Relaxed structures from a DFT study of a vacancy of O in Cu2O (Pn-3m)

They can include metastable forms, forms that only their symmetry keeps from distorting, and reference structures, such as a clean host or a free molecule. Many lattices were held, and may come from another functional. Learned potentials proposed many of the starting structures, and made any amorphous part.

A supercell with the defect (80 Cu and 39 O atoms), relaxed in r2SCAN:
119
Lattice="-8.494 4.247 8.494 8.494 -8.494 4.247 8.494 4.247 8.494" pbc="T T T"
Cu 2.122 -0.014 2.134
O 3.154 -1.091 3.224
Cu 2.046 -2.196 4.221
Cu 2.143 2.109 4.23
Cu 6.364 -6.372 4.25
Cu 4.239 -4.246 4.258
Cu 0.01 -0.012 4.25
Cu 4.235 -0.014 4.261
O 5.312 -3.188 5.325
O -3.19 1.062 5.309
O 1.072 1.062 5.308
O 5.306 1.063 5.309
Cu 8.516 -6.364 6.385
Cu 6.389 -4.246 6.39
Cu 4.253 -2.11 6.386
Cu 8.501 -2.126 6.382
Cu -2.109 -0.005 6.364
Cu 2.144 0.016 6.386
Cu 6.367 0.005 6.384
Cu -4.239 2.137 6.383
Cu 0.01 2.134 6.369
Cu 4.232 2.139 6.356
O -1.018 -1.084 7.396
O 7.432 -1.064 7.447
O -1.06 3.197 7.433
O 3.153 3.216 7.393
O 7.475 -5.286 7.466
O 3.223 -1.02 7.465
O -5.261 3.233 7.465
O 7.389 3.152 7.454
Cu 6.382 -6.364 8.498
Cu 4.216 -4.244 8.462
Cu 2.139 -2.105 8.494
Cu 6.386 -2.117 8.536
Cu 0.02 -0.003 8.477
Cu 8.482 -0.014 8.535
Cu -2.13 2.134 8.496
Cu 2.122 2.135 8.48
Cu 8.477 4.228 8.493
Cu 8.474 -4.181 8.574
Cu 10.529 -2.105 8.582
Cu 4.331 -0.022 8.569
Cu 6.396 2.047 8.564
O 1.076 -3.186 9.548
O 5.292 -3.206 9.54
O 9.574 1.076 9.54
O -3.2 1.066 9.553
O 1.06 1.076 9.559
O 9.406 -3.051 9.707
O 5.463 0.916 9.694
Cu -2.097 4.324 10.547
Cu 2.147 -4.237 10.625
Cu 6.381 -4.216 10.627
Cu 10.542 -4.175 10.639
Cu 0.005 -2.126 10.613
Cu 4.288 -2.111 10.63
Cu 12.733 -2.126 10.605
Cu -2.128 0.004 10.615
Cu 2.133 0.009 10.616
Cu 10.579 -0.014 10.633
Cu 4.334 2.04 10.636
Cu -4.261 2.124 10.632
Cu -0.017 2.141 10.618
Cu 8.486 2.087 10.629
Cu 2.153 4.22 10.614
Cu 6.363 4.232 10.616
Cu 8.288 -1.923 10.818
Cu 6.568 -0.21 10.815
O 3.232 3.139 11.646
O -1.062 -1.062 11.679
O 3.197 -1.061 11.678
O 11.671 -1.063 11.679
O -1.104 3.218 11.656
O 7.435 3.172 11.679
Cu 6.568 -1.916 12.541
Cu 8.291 -0.204 12.537
Cu 4.335 -4.162 12.721
Cu 8.486 -4.216 12.732
Cu 12.729 -4.248 12.726
Cu 2.134 -2.131 12.744
Cu 10.58 -2.113 12.726
Cu 0.006 0 12.746
Cu 4.287 -0.01 12.726
Cu -2.142 2.137 12.736
Cu 2.143 2.114 12.731
Cu 6.382 2.091 12.731
Cu 4.255 4.232 12.729
Cu -0.017 4.255 12.733
O 5.464 -3.041 13.664
O 9.406 0.926 13.65
O 1.06 -3.201 13.798
O 9.572 -3.201 13.818
O 13.79 -3.192 13.806
O 1.076 1.063 13.81
O 5.291 1.082 13.818
O 1.063 5.309 13.802
Cu 4.331 -2.1 14.786
Cu 8.481 -2.114 14.826
Cu 6.385 -0.007 14.822
Cu 10.529 -0.019 14.775
Cu 8.472 2.055 14.783
Cu 12.718 -2.112 14.853
Cu 2.139 -0.016 14.866
Cu 4.214 2.117 14.897
Cu 2.11 4.237 14.881
Cu -0.017 6.363 14.871
O 3.223 -1.104 15.891
O 7.432 -1.059 15.91
O 11.627 -1.028 15.877
O 3.131 3.152 15.973
Cu 6.368 -2.125 16.976
Cu 10.605 -2.111 16.973
Cu 4.254 -0.012 16.968
Cu 8.501 0.005 16.973
Cu 6.393 2.122 16.968
Cu 4.222 4.236 16.996
Cu 2.155 6.399 16.992
O 5.313 1.065 18.032
Cu 6.351 -0.015 19.114
